Relaxed point defects in GaIn3N4 (I-42m)

Each is one defect in a periodic cell, named by the atoms that it adds and removes. Nearby atoms may have rearranged, and its site needn't be the most stable one. Unless it was free, the lattice is the bulk crystal's, which may come from another functional.

One N vacancy (Ga8In24N31, charge +3), relaxed in r2SCAN:
63
Lattice="-9.7545 0 0 0 -9.7545 0 -4.8772 -4.8772 9.7068" pbc="T T T"
Ga -4.869 -9.749 0.004
Ga -9.751 -4.868 0.004
N -3.754 -8.62 1.14
N -1.133 -6.027 1.123
N -8.625 -3.75 1.14
N -3.741 -3.739 1.14
N -6.028 -1.13 1.122
N -1.137 -1.132 1.146
N -5.97 -5.966 1.18
In -2.458 -9.751 2.422
In -4.85 -7.307 2.435
In -2.458 -4.856 2.44
In -7.31 -4.847 2.436
In -9.753 -2.455 2.42
In -4.857 -2.458 2.438
In -7.123 -9.916 2.62
In -9.918 -7.121 2.624
N -8.469 -11.072 3.724
N -3.562 -11.062 3.704
N -11.072 -8.47 3.723
N -6.169 -8.423 3.726
N -8.422 -6.172 3.726
N -3.561 -6.18 3.719
N -11.061 -3.561 3.703
N -6.18 -3.56 3.718
In -9.755 -9.754 4.877
In -4.841 -9.776 4.874
Ga -7.32 -7.323 4.881
Ga -2.45 -7.297 4.873
In -4.875 -4.874 4.852
In -9.775 -4.841 4.874
Ga -7.294 -2.45 4.873
Ga -2.437 -2.438 4.852
N -11.065 -11.06 5.993
N -6.178 -11.054 5.994
N -8.452 -8.449 5.998
N -3.567 -8.449 5.988
N -11.056 -6.176 5.994
N -6.183 -6.179 5.99
N -8.453 -3.563 5.986
N -3.572 -3.568 5.985
In -4.896 -7.354 7.242
In -7.356 -4.894 7.24
In -9.735 -12.176 7.255
In -4.869 -12.198 7.256
In -7.315 -9.757 7.277
In -12.177 -9.734 7.256
In -9.758 -7.314 7.278
In -12.2 -4.868 7.254
N -6.025 -13.488 8.549
N -13.491 -6.02 8.548
N -10.898 -13.506 8.572
N -13.511 -10.89 8.57
N -8.625 -10.885 8.565
N -10.888 -8.621 8.568
N -6.006 -8.627 8.571
N -8.63 -6 8.57
Ga -5.131 -5.129 9.444
In -11.976 -11.971 9.528
In -7.344 -12.199 9.701
Ga -9.726 -9.728 9.691
In -12.203 -7.341 9.702
In -7.346 -7.345 9.681

One N vacancy (Ga8In24N31, charge +1), loosely relaxed in r2SCAN:
63
Lattice="-9.7545 0 0 0 -9.7545 0 -4.8772 -4.8772 9.7068" pbc="T T T"
Ga -4.882 -9.747 0.01
In -2.444 -7.31 0.013
Ga -9.747 -4.882 0.008
Ga -4.876 -4.874 0.003
In -7.31 -2.442 0.016
In -7.305 -7.302 0.056
N -3.746 -8.617 1.142
N -8.622 -3.741 1.141
N -1.147 -1.143 1.147
N -5.998 -5.993 1.165
N -1.093 -6.048 1.151
N -3.753 -3.748 1.162
N -6.047 -1.091 1.152
In -7.349 -9.659 2.404
In -2.445 -9.738 2.436
In -9.656 -7.354 2.395
In -4.863 -7.308 2.441
In -7.31 -4.857 2.44
In -2.418 -4.892 2.43
In -9.74 -2.442 2.434
In -4.893 -2.416 2.436
N -3.564 -11.054 3.71
N -8.44 -11.022 3.685
N -11.018 -8.438 3.679
N -6.174 -8.433 3.727
N -8.434 -6.177 3.719
N -3.556 -6.182 3.721
N -11.06 -3.56 3.703
N -6.185 -3.555 3.724
Ga -12.189 -12.189 4.848
Ga -7.315 -12.168 4.846
In -4.878 -9.761 4.848
Ga -12.166 -7.31 4.842
In -9.765 -4.879 4.833
In -4.87 -4.869 4.844
In -9.749 -9.749 4.863
Ga -7.31 -7.312 4.865
N -11.059 -11.055 5.992
N -6.182 -11.056 6.002
N -3.542 -8.457 5.982
N -8.446 -8.441 6.002
N -11.054 -6.177 5.995
N -6.175 -6.171 5.997
N -8.478 -3.552 5.978
N -3.568 -3.566 5.988
In -4.877 -7.347 7.245
In -7.358 -4.877 7.239
In -9.77 -12.182 7.294
In -4.865 -12.188 7.268
In -12.183 -9.763 7.292
In -7.319 -9.756 7.281
In -9.759 -7.317 7.28
In -12.187 -4.865 7.262
N -6.027 -13.498 8.549
N -10.918 -13.493 8.596
N -13.489 -10.912 8.594
N -8.621 -10.885 8.577
N -10.887 -8.616 8.578
N -6.001 -8.626 8.572
N -13.49 -6.015 8.553
N -8.63 -5.999 8.572
Ga -5.064 -5.061 9.524
In -7.348 -7.347 9.696

One N vacancy (Ga8In24N31, charge +2, atomic moments summing to 0.6 μB), relaxed in r2SCAN:
63
Lattice="-9.7545 0 0 0 -9.7545 0 -4.8772 -4.8772 9.7068" pbc="T T T"
Ga -4.875 -9.747 0.007
In -2.456 -7.315 0.003
Ga -9.75 -4.875 0.007
In -7.318 -2.453 0.005
N -3.75 -8.617 1.141
N -1.111 -6.039 1.138
N -8.623 -3.745 1.14
N -6.039 -1.109 1.137
N -1.146 -1.141 1.144
N -5.985 -5.981 1.175
N -3.749 -3.747 1.153
In -2.45 -9.742 2.429
In -4.852 -7.304 2.439
In -2.433 -4.879 2.437
In -7.306 -4.848 2.439
In -9.745 -2.446 2.427
In -4.877 -2.433 2.438
In -7.25 -9.76 2.497
In -9.754 -7.257 2.49
N -3.562 -11.057 3.704
N -8.451 -11.042 3.7
N -11.039 -8.448 3.697
N -6.165 -8.422 3.732
N -8.422 -6.169 3.728
N -3.557 -6.18 3.724
N -11.06 -3.56 3.702
N -6.181 -3.555 3.723
Ga -12.19 -12.189 4.849
In -4.872 -4.87 4.85
Ga -7.306 -12.184 4.858
In -9.752 -9.751 4.868
In -4.861 -9.771 4.858
Ga -12.182 -7.305 4.856
Ga -7.312 -7.313 4.877
In -9.772 -4.864 4.85
N -11.062 -11.056 5.99
N -6.18 -11.055 5.998
N -3.553 -8.457 5.984
N -8.448 -8.443 5.998
N -11.056 -6.177 5.996
N -6.177 -6.172 5.997
N -8.47 -3.555 5.981
N -3.569 -3.565 5.986
In -4.886 -7.353 7.242
In -7.36 -4.884 7.239
In -9.76 -12.178 7.279
In -4.867 -12.193 7.262
In -12.179 -9.757 7.28
In -7.319 -9.757 7.278
In -9.759 -7.317 7.279
In -12.193 -4.865 7.259
N -6.029 -13.492 8.546
N -13.491 -6.02 8.548
N -10.91 -13.499 8.587
N -13.502 -10.904 8.585
N -8.623 -10.885 8.57
N -10.889 -8.619 8.573
N -6.004 -8.628 8.571
N -8.632 -6 8.57
Ga -5.103 -5.1 9.479
In -12.102 -12.099 9.678
Ga -9.744 -9.744 9.701
In -7.351 -7.349 9.688

One Ga vacancy (Ga7In24N32, charge -3), loosely relaxed in r2SCAN:
63
Lattice="-9.7545 0 0 0 -9.7545 0 -4.8772 -4.8772 9.7068" pbc="T T T"
In -7.323 -7.325 0.005
In -2.426 -2.428 0.006
N -5.992 -5.991 1.134
N -1.14 -5.989 1.15
N -8.608 -3.758 1.15
N -3.76 -3.76 1.136
N -5.994 -1.144 1.148
N -3.762 -8.611 1.151
N -8.496 -8.491 1.237
N -1.26 -1.255 1.238
In -2.428 -9.779 2.401
In -7.328 -9.73 2.396
In -9.727 -7.323 2.401
In -4.897 -7.313 2.426
In -7.311 -4.897 2.426
In -2.438 -4.855 2.427
In -9.776 -2.423 2.397
In -4.855 -2.439 2.426
N -8.433 -11.072 3.7
N -3.588 -11.065 3.742
N -11.069 -8.437 3.697
N -6.168 -8.444 3.737
N -8.442 -6.163 3.741
N -3.574 -6.178 3.712
N -11.062 -3.584 3.737
N -6.174 -3.577 3.713
In -9.752 -9.754 4.811
In -4.878 -9.753 4.847
Ga -12.188 -7.317 4.847
In -9.752 -4.874 4.849
Ga -7.311 -2.439 4.849
Ga -12.188 -12.192 4.854
Ga -7.313 -7.315 4.854
In -4.873 -4.878 4.88
N -11.048 -11.05 5.987
N -6.183 -11.044 5.966
N -8.455 -8.457 5.985
N -3.568 -8.465 5.959
N -11.041 -6.185 5.96
N -6.189 -6.192 6
N -8.461 -3.567 5.965
N -3.558 -3.561 5.998
In -9.731 -12.19 7.272
In -4.893 -12.205 7.299
In -7.315 -9.772 7.272
In -12.188 -9.731 7.269
In -9.773 -7.318 7.269
In -4.849 -7.303 7.298
In -12.201 -4.901 7.298
In -7.301 -4.857 7.299
N -6.123 -13.382 8.465
N -13.487 -10.864 8.549
N -13.381 -6.123 8.462
N -8.64 -6.019 8.549
N -10.862 -13.491 8.55
N -8.634 -10.871 8.564
N -10.865 -8.641 8.563
N -6.014 -8.642 8.55
In -7.3 -12.207 9.691
Ga -14.626 -9.753 9.706
Ga -9.75 -9.754 9.704
In -12.205 -7.302 9.682
Ga -9.751 -4.879 9.705

One Ga vacancy (Ga7In24N32, charge -2, atomic moments summing to 0.7 μB), loosely relaxed in r2SCAN:
63
Lattice="-9.7545 0 0 0 -9.7545 0 -4.8772 -4.8772 9.7068" pbc="T T T"
N -3.76 -8.609 1.15
N -6.004 -6.003 1.128
N -1.152 -5.989 1.141
N -8.612 -3.76 1.145
N -3.76 -3.758 1.124
N -5.987 -1.149 1.139
N -8.405 -8.405 1.343
N -1.276 -1.27 1.287
In -7.281 -9.8 2.44
In -2.452 -9.772 2.417
In -9.799 -7.283 2.442
In -4.886 -7.309 2.421
In -7.309 -4.885 2.418
In -2.447 -4.852 2.423
In -9.767 -2.445 2.411
In -4.853 -2.448 2.423
N -8.441 -11.083 3.707
N -3.599 -11.065 3.742
N -11.078 -8.448 3.706
N -6.177 -8.443 3.716
N -8.441 -6.177 3.716
N -3.576 -6.177 3.707
N -11.062 -3.591 3.734
N -6.177 -3.577 3.706
In -9.754 -9.76 4.82
Ga -2.437 -2.441 4.85
In -4.882 -9.753 4.859
Ga -7.315 -7.318 4.852
Ga -2.443 -7.315 4.85
In -9.751 -4.878 4.854
In -4.876 -4.877 4.873
Ga -7.309 -2.447 4.854
N -11.052 -11.055 5.981
N -6.191 -11.043 5.966
N -8.456 -8.459 5.977
N -3.579 -8.455 5.964
N -11.037 -6.193 5.957
N -6.191 -6.192 5.988
N -8.453 -3.58 5.966
N -3.561 -3.564 5.988
In -9.731 -12.195 7.259
In -4.897 -12.209 7.285
In -7.314 -9.763 7.272
In -12.193 -9.735 7.258
In -9.761 -7.319 7.27
In -4.853 -7.286 7.308
In -12.2 -4.902 7.282
In -7.286 -4.858 7.304
N -10.86 -13.498 8.544
N -6.099 -13.389 8.482
N -13.497 -10.865 8.543
N -13.384 -6.095 8.483
N -8.638 -10.873 8.554
N -10.87 -8.643 8.552
N -6.014 -8.634 8.554
N -8.632 -6.017 8.551
In -12.168 -12.172 9.639
In -7.307 -12.207 9.676
Ga -9.754 -9.756 9.687
Ga -4.878 -9.752 9.703
In -12.203 -7.31 9.677
In -7.296 -7.297 9.704
Ga -9.744 -4.878 9.704

One In vacancy (Ga8In23N32, charge -3), relaxed in r2SCAN:
63
Lattice="-9.7545 0 0 0 -9.7545 0 -4.8772 -4.8772 9.7068" pbc="T T T"
Ga -9.754 -9.757 0.02
Ga -4.877 -9.753 0
In -2.437 -7.319 0.015
Ga -0.001 -4.877 0
In -7.321 -2.435 0.017
N -8.611 -8.61 1.137
N -3.738 -8.639 1.14
N -6.009 -6.007 1.129
N -1.116 -6.017 1.137
N -8.644 -3.738 1.138
N -3.746 -3.745 1.13
N -6.017 -1.112 1.136
N -1.144 -1.144 1.14
In -4.859 -7.321 2.413
In -7.322 -4.859 2.413
In -2.432 -4.896 2.412
In -4.896 -2.431 2.412
In -7.364 -9.762 2.494
In -2.391 -9.75 2.494
In -9.76 -7.364 2.492
In -9.747 -2.39 2.496
N -8.342 -11.166 3.648
N -11.171 -8.338 3.644
N -3.587 -11.085 3.711
N -6.166 -8.425 3.708
N -8.426 -6.167 3.709
N -3.6 -6.154 3.703
N -11.085 -3.589 3.71
N -6.153 -3.601 3.702
In -4.877 -9.755 4.849
Ga -2.441 -7.312 4.828
In -9.754 -4.878 4.849
In -4.878 -4.878 4.847
Ga -7.311 -2.442 4.823
Ga -12.199 -12.201 4.885
Ga -7.309 -7.311 4.882
N -6.167 -11.078 5.995
N -3.592 -8.429 5.995
N -8.349 -8.342 6.049
N -11.08 -6.163 5.997
N -6.151 -6.147 6.002
N -8.431 -3.587 5.993
N -3.609 -3.605 6.003
N -11.167 -11.16 6.05
In -9.765 -12.142 7.206
In -12.147 -9.763 7.211
In -7.367 -9.743 7.207
In -9.745 -7.363 7.211
In -4.862 -12.186 7.291
In -4.896 -7.322 7.289
In -12.188 -4.859 7.291
In -7.325 -4.892 7.289
N -10.867 -13.494 8.567
N -6.008 -13.503 8.576
N -13.499 -10.866 8.567
N -8.615 -10.894 8.562
N -10.896 -8.613 8.564
N -6.015 -8.642 8.567
N -13.504 -6.007 8.574
N -8.643 -6.011 8.566
In -12.189 -12.187 9.682
Ga -9.753 -9.754 9.687
In -7.321 -7.319 9.682

One In vacancy (Ga8In23N32, charge -2, atomic moments summing to 0.7 μB), loosely relaxed in r2SCAN:
63
Lattice="-9.7545 0 0 0 -9.7545 0 -4.8772 -4.8772 9.7068" pbc="T T T"
Ga -9.755 -9.754 0.016
In -2.437 -7.318 0.021
Ga -0.002 -4.867 0
Ga -4.884 0 0.001
N -8.62 -8.603 1.138
N -3.748 -8.639 1.137
N -6.01 -6.006 1.129
N -1.117 -6.005 1.134
N -8.631 -3.728 1.148
N -3.746 -3.743 1.129
N -6.025 -1.126 1.146
N -1.151 -1.133 1.142
In -4.859 -7.316 2.412
In -7.32 -4.876 2.413
In -2.437 -4.896 2.412
In -4.877 -2.433 2.414
In -7.332 -9.715 2.454
In -2.404 -9.738 2.493
In -9.77 -7.35 2.489
In -9.795 -2.421 2.458
N -8.265 -11.241 3.585
N -11.183 -8.324 3.637
N -3.584 -11.082 3.716
N -6.165 -8.427 3.712
N -8.428 -6.17 3.712
N -3.612 -6.142 3.703
N -11.083 -3.59 3.715
N -6.171 -3.583 3.692
Ga -2.45 -7.304 4.826
Ga -12.204 -12.206 4.883
In -4.871 -9.753 4.855
Ga -7.305 -7.306 4.877
In -9.757 -4.886 4.855
In -4.886 -4.871 4.855
Ga -7.278 -2.478 4.887
N -6.165 -11.07 6.008
N -3.591 -8.426 5.995
N -11.085 -6.164 5.996
N -6.16 -6.144 5.999
N -8.439 -3.592 6.006
N -3.615 -3.597 6.002
N -11.158 -11.182 6.056
N -8.328 -8.35 6.053
In -9.764 -12.156 7.234
In -12.139 -9.759 7.198
In -7.356 -9.744 7.235
In -9.753 -7.371 7.198
In -4.859 -12.184 7.304
In -4.894 -7.314 7.284
In -12.196 -4.86 7.287
In -7.323 -4.897 7.301
N -10.881 -13.501 8.573
N -6.011 -13.499 8.58
N -8.615 -10.894 8.569
N -13.489 -10.849 8.564
N -10.892 -8.618 8.556
N -6.01 -8.627 8.57
N -13.505 -6.006 8.575
N -8.658 -6.022 8.561
In -12.192 -12.179 9.679
Ga -9.753 -9.753 9.689
In -12.194 -7.317 9.7
In -7.326 -7.314 9.68

One interstitial N atom (Ga8In24N33, charge +1, atomic moments summing to 1.5 μB), loosely relaxed in r2SCAN:
65
Lattice="-9.7545 0 0 0 -9.7545 0 -4.8772 -4.8772 9.7068" pbc="T T T"
N -1.124 -6.074 1.038
N -8.558 -3.753 1.036
N -8.616 -8.614 1.111
N -3.754 -8.629 1.128
N -6.021 -6.018 1.109
N -3.815 -3.726 1.056
N -6.002 -1.122 1.129
N -1.154 -1.066 1.054
In -2.608 -5.07 2.154
In -9.562 -2.271 2.151
In -2.44 -9.757 2.412
In -7.3 -9.728 2.4
In -9.764 -7.32 2.389
In -4.904 -7.331 2.397
In -7.314 -4.87 2.387
In -4.878 -2.439 2.413
N -11.081 -3.552 2.98
N -8.46 -11.054 3.685
N -3.581 -11.052 3.717
N -11.071 -8.437 3.685
N -6.191 -8.44 3.688
N -8.436 -6.196 3.669
N -3.578 -6.174 3.686
N -6.199 -3.562 3.685
N -11.066 -3.562 4.275
In -9.774 -9.747 4.826
In -4.905 -9.726 4.836
Ga -7.305 -7.327 4.83
Ga -2.441 -7.312 4.829
In -4.889 -4.861 4.823
Ga -7.321 -2.435 4.829
In -9.604 -5.027 5.003
Ga -2.601 -12.033 5.061
N -11.076 -10.985 6.039
N -6.21 -11.034 5.958
N -8.454 -8.447 5.954
N -3.596 -8.423 5.96
N -11.072 -6.215 6.006
N -6.186 -6.179 5.956
N -8.416 -3.559 6.006
N -3.65 -3.559 6.038
In -9.765 -12.186 7.255
In -4.942 -12.151 7.285
In -12.235 -9.692 7.287
In -7.334 -9.743 7.263
In -9.738 -7.343 7.274
In -4.89 -7.301 7.264
In -12.202 -4.868 7.254
In -7.289 -4.894 7.276
N -10.888 -13.5 8.536
N -6.011 -13.5 8.528
N -13.509 -10.879 8.534
N -8.632 -10.889 8.542
N -10.887 -8.62 8.528
N -6.021 -8.613 8.55
N -13.498 -6.002 8.542
N -8.631 -6.002 8.538
Ga -4.865 -14.589 9.649
In -7.345 -12.25 9.635
Ga -9.8 -9.768 9.649
In -12.134 -7.285 9.636
In -12.2 -12.189 9.661
Ga -4.879 -9.753 9.663
In -7.33 -7.306 9.684
Ga -9.757 -4.873 9.683

One interstitial N atom (Ga8In24N33, charge +3), loosely relaxed in r2SCAN:
65
Lattice="-9.7545 0 0 0 -9.7545 0 -4.8772 -4.8772 9.7068" pbc="T T T"
Ga -4.863 -9.753 0.001
Ga -9.746 -4.875 -0.001
In -7.33 -2.46 0.003
N -3.755 -8.621 1.141
N -1.159 -6.007 1.122
N -8.625 -3.757 1.139
N -3.735 -3.736 1.132
N -5.998 -1.16 1.128
N -1.179 -1.182 1.121
N -9.166 -8.632 1.165
N -8.028 -8.554 1.173
N -5.945 -5.946 1.181
In -2.459 -9.764 2.411
In -4.858 -7.313 2.44
In -7.317 -4.863 2.436
In -2.479 -4.833 2.438
In -9.755 -2.458 2.411
In -4.832 -2.488 2.443
In -6.998 -10.025 2.737
In -10.031 -7.014 2.733
N -8.467 -11.101 3.738
N -3.562 -11.065 3.709
N -11.107 -8.477 3.744
N -3.562 -6.176 3.715
N -11.063 -3.558 3.705
N -6.178 -3.572 3.715
N -6.139 -8.431 3.763
N -8.437 -6.151 3.752
Ga -12.189 -12.192 4.856
In -9.749 -9.756 4.854
In -4.807 -9.78 4.913
Ga -7.326 -7.329 4.877
Ga -2.476 -7.29 4.891
In -4.878 -4.881 4.86
In -9.779 -4.816 4.899
Ga -7.291 -2.478 4.883
N -11.06 -11.054 5.987
N -6.173 -11.067 5.994
N -8.459 -8.455 5.991
N -3.564 -8.435 6.001
N -11.067 -6.172 5.994
N -6.187 -6.189 5.985
N -8.443 -3.568 5.99
N -3.57 -3.572 5.986
In -9.707 -12.167 7.225
In -12.17 -9.71 7.24
In -4.905 -7.361 7.241
In -7.374 -4.912 7.225
In -4.863 -12.207 7.266
In -7.316 -9.765 7.264
In -9.765 -7.317 7.268
In -12.207 -4.867 7.268
N -10.861 -13.505 8.536
N -6.05 -13.509 8.524
N -13.513 -6.033 8.543
N -13.493 -10.879 8.55
N -8.628 -10.88 8.564
N -10.887 -8.617 8.571
N -6.007 -8.645 8.56
N -8.637 -6.01 8.562
In -11.864 -11.881 9.428
Ga -5.201 -5.188 9.399
In -7.347 -12.201 9.695
Ga -9.712 -9.708 9.697
In -7.362 -7.371 9.655

One interstitial N atom (Ga8In24N33, charge -1), loosely relaxed in r2SCAN:
65
Lattice="-9.7545 0 0 0 -9.7545 0 -4.8772 -4.8772 9.7068" pbc="T T T"
Ga -9.703 -9.711 0.007
Ga -4.851 -9.742 0
In -2.423 -7.291 0.014
Ga -9.738 -4.858 0
In -7.284 -2.43 0.016
N -3.724 -8.609 1.144
N -6.143 -6.145 1.108
N -1.11 -5.99 1.143
N -8.608 -3.727 1.144
N -5.987 -1.11 1.143
N -1.048 -1.047 1.146
N -8.609 -8.611 1.167
N -4.253 -4.267 1.497
N -3.171 -3.167 1.46
In -2.434 -9.78 2.431
In -7.29 -9.728 2.438
In -9.726 -7.294 2.438
In -4.847 -7.255 2.41
In -7.25 -4.85 2.41
In -9.777 -2.436 2.43
In -2.361 -4.875 2.502
In -4.869 -2.361 2.503
N -8.439 -11.038 3.706
N -11.036 -8.444 3.706
N -6.156 -8.414 3.714
N -8.41 -6.158 3.714
N -3.556 -10.983 3.825
N -3.522 -6.217 3.765
N -10.982 -3.557 3.82
N -6.208 -3.524 3.765
In -4.847 -4.854 4.794
Ga -12.163 -12.169 4.877
Ga -7.326 -12.154 4.871
In -9.736 -9.74 4.851
In -4.87 -9.687 4.895
Ga -12.147 -7.331 4.87
Ga -7.29 -7.294 4.853
In -9.69 -4.876 4.891
N -11.032 -11.032 6.016
N -6.187 -11.018 5.998
N -8.428 -8.429 5.993
N -3.53 -8.419 6.017
N -11.015 -6.195 5.998
N -6.151 -6.153 5.982
N -3.558 -3.563 5.99
N -8.425 -3.538 6.015
In -4.877 -12.173 7.245
In -12.166 -4.884 7.247
In -9.747 -12.198 7.277
In -12.194 -9.75 7.28
In -7.312 -9.732 7.294
In -9.727 -7.317 7.3
In -4.823 -7.269 7.256
In -7.265 -4.825 7.254
N -10.874 -13.515 8.548
N -13.511 -10.881 8.547
N -5.942 -8.61 8.51
N -8.602 -5.942 8.51
N -5.975 -13.467 8.573
N -8.618 -10.89 8.552
N -10.886 -8.626 8.556
N -13.462 -5.983 8.574
In -7.157 -7.162 9.576
In -12.25 -12.255 9.655
Ga -9.881 -9.89 9.676

One interstitial N atom (Ga8In24N33, charge -3), loosely relaxed in r2SCAN:
65
Lattice="-9.7545 0 0 0 -9.7545 0 -4.8772 -4.8772 9.7068" pbc="T T T"
In -2.433 -2.445 0.206
N -3.929 -3.921 0.993
N -0.956 -0.947 0.987
N -8.548 -8.553 1.128
N -3.731 -8.642 1.133
N -6.079 -6.085 1.13
N -1.146 -5.99 1.135
N -8.642 -3.732 1.135
N -5.991 -1.148 1.133
In -2.451 -9.906 2.439
In -7.312 -9.772 2.406
In -9.768 -7.317 2.403
In -4.86 -7.322 2.408
In -7.316 -4.865 2.404
In -2.418 -4.735 2.448
In -9.897 -2.459 2.445
In -4.728 -2.426 2.442
N -2.411 -2.464 2.465
N -8.458 -11.075 3.69
N -11.074 -8.463 3.685
N -6.231 -8.402 3.683
N -8.397 -6.236 3.678
N -3.557 -6.176 3.691
N -6.171 -3.559 3.688
N -3.802 -10.832 3.956
N -10.828 -3.804 3.991
Ga -2.438 -2.439 4.617
In -9.737 -9.74 4.823
Ga -2.435 -7.319 4.838
In -4.893 -4.896 4.824
Ga -7.314 -2.44 4.839
Ga -7.314 -7.32 4.861
In -5.032 -9.6 4.978
In -9.586 -5.046 4.98
N -11.069 -11.064 5.899
N -3.568 -3.563 5.9
N -6.293 -11.018 6.037
N -8.448 -8.446 6.015
N -3.614 -8.339 6.037
N -11.011 -6.295 6.035
N -6.188 -6.186 6.014
N -8.339 -3.621 6.035
In -12.154 -4.871 7.149
In -9.762 -12.233 7.15
In -4.868 -12.155 7.155
In -12.23 -9.764 7.157
In -7.37 -9.744 7.372
In -9.742 -7.373 7.376
In -4.888 -7.263 7.371
In -7.261 -4.891 7.376
N -10.872 -13.515 8.497
N -5.945 -13.409 8.52
N -8.688 -10.978 8.519
N -13.51 -10.876 8.501
N -10.976 -8.689 8.522
N -13.408 -5.945 8.516
N -6.029 -8.603 8.609
N -8.598 -6.035 8.612
Ga -14.513 -14.517 9.634
In -12.19 -12.196 9.622
Ga -9.868 -9.873 9.639
In -7.316 -12.192 9.705
Ga -14.625 -9.762 9.697
In -12.195 -7.316 9.705
Ga -9.757 -4.877 9.696

One interstitial N atom (Ga8In24N33, charge +2, atomic moments summing to 0.7 μB), loosely relaxed in r2SCAN:
65
Lattice="-9.7545 0 0 0 -9.7545 0 -4.8772 -4.8772 9.7068" pbc="T T T"
N -8.616 -8.617 1.109
N -3.751 -8.632 1.129
N -1.119 -6.061 1.052
N -6.014 -6.019 1.109
N -8.568 -3.761 1.053
N -3.802 -3.723 1.068
N -6.001 -1.126 1.128
N -1.153 -1.08 1.071
In -2.661 -5.138 2.103
In -9.492 -2.221 2.105
In -2.443 -9.752 2.421
In -7.289 -9.719 2.395
In -9.759 -7.331 2.389
In -4.912 -7.345 2.397
In -7.3 -4.876 2.39
In -4.882 -2.434 2.42
N -11.182 -3.453 3.017
N -8.458 -11.052 3.685
N -3.592 -11.042 3.725
N -11.069 -8.436 3.685
N -6.19 -8.442 3.693
N -8.424 -6.21 3.657
N -3.579 -6.175 3.685
N -6.197 -3.563 3.685
N -11.082 -3.55 4.225
In -9.768 -9.735 4.821
In -4.914 -9.718 4.848
Ga -7.298 -7.333 4.835
Ga -2.437 -7.316 4.828
In -4.896 -4.864 4.82
Ga -7.315 -2.437 4.828
In -9.555 -5.077 5.023
Ga -2.655 -11.977 5.1
N -11.068 -10.999 6.025
N -6.21 -11.043 5.965
N -8.454 -8.445 5.959
N -3.589 -8.422 5.963
N -11.072 -6.199 5.994
N -6.186 -6.178 5.959
N -8.434 -3.56 5.992
N -3.634 -3.565 6.026
In -9.765 -12.193 7.266
In -4.939 -12.156 7.286
In -12.232 -9.696 7.286
In -7.333 -9.746 7.263
In -9.739 -7.345 7.276
In -4.887 -7.301 7.262
In -12.197 -4.868 7.266
In -7.289 -4.894 7.275
N -10.888 -13.5 8.543
N -6.008 -13.502 8.531
N -13.509 -10.879 8.534
N -8.629 -10.892 8.545
N -10.886 -8.627 8.53
N -6.02 -8.613 8.545
N -13.497 -6.005 8.546
N -8.63 -6.003 8.538
Ga -4.859 -14.59 9.648
In -7.345 -12.26 9.632
Ga -9.799 -9.775 9.647
In -12.125 -7.288 9.631
In -12.199 -12.188 9.663
Ga -4.882 -9.749 9.652
In -7.325 -7.307 9.67
Ga -9.755 -4.876 9.684

One interstitial N atom (Ga8In24N33, charge -2, atomic moments summing to 0.8 μB), loosely relaxed in r2SCAN:
65
Lattice="-9.7545 0 0 0 -9.7545 0 -4.8772 -4.8772 9.7068" pbc="T T T"
In -2.421 -2.457 0.19
N -3.903 -3.882 1.021
N -0.996 -0.975 1.02
N -8.567 -8.569 1.121
N -3.729 -8.637 1.13
N -6.063 -6.066 1.121
N -1.147 -5.998 1.127
N -8.635 -3.732 1.126
N -5.995 -1.148 1.13
In -2.44 -9.862 2.445
In -7.31 -9.766 2.401
In -9.765 -7.319 2.398
In -4.866 -7.322 2.401
In -7.314 -4.868 2.398
In -2.427 -4.796 2.443
In -9.836 -2.451 2.441
In -4.771 -2.438 2.446
N -2.333 -2.546 2.595
N -8.45 -11.066 3.696
N -11.068 -8.452 3.693
N -6.234 -8.398 3.672
N -8.398 -6.235 3.668
N -3.567 -6.182 3.696
N -6.181 -3.565 3.693
N -3.794 -10.839 3.878
N -10.835 -3.795 3.96
Ga -2.447 -2.432 4.66
In -9.738 -9.737 4.827
Ga -2.437 -7.318 4.842
In -4.896 -4.895 4.829
Ga -7.315 -2.44 4.842
In -5.024 -9.607 4.942
Ga -7.314 -7.32 4.853
In -9.583 -5.049 4.964
N -11.077 -11.061 5.903
N -3.571 -3.556 5.904
N -6.268 -11.02 6.022
N -8.448 -8.443 6.008
N -3.612 -8.363 6.023
N -11.021 -6.265 6.026
N -6.192 -6.185 6.007
N -8.366 -3.611 6.027
In -9.77 -12.22 7.171
In -4.872 -12.16 7.177
In -12.227 -9.762 7.177
In -12.167 -4.863 7.172
In -7.359 -9.742 7.351
In -9.74 -7.358 7.36
In -4.892 -7.273 7.352
In -7.274 -4.894 7.361
N -10.873 -13.513 8.507
N -5.961 -13.424 8.521
N -8.682 -10.951 8.521
N -13.507 -10.88 8.511
N -10.963 -8.671 8.521
N -13.436 -5.951 8.521
N -6.026 -8.607 8.605
N -8.595 -6.039 8.616
Ga -14.547 -14.534 9.642
In -12.189 -12.197 9.636
Ga -9.853 -9.84 9.642
In -7.322 -12.192 9.693
Ga -4.871 -9.763 9.695
In -12.194 -7.311 9.694
Ga -9.754 -4.878 9.697
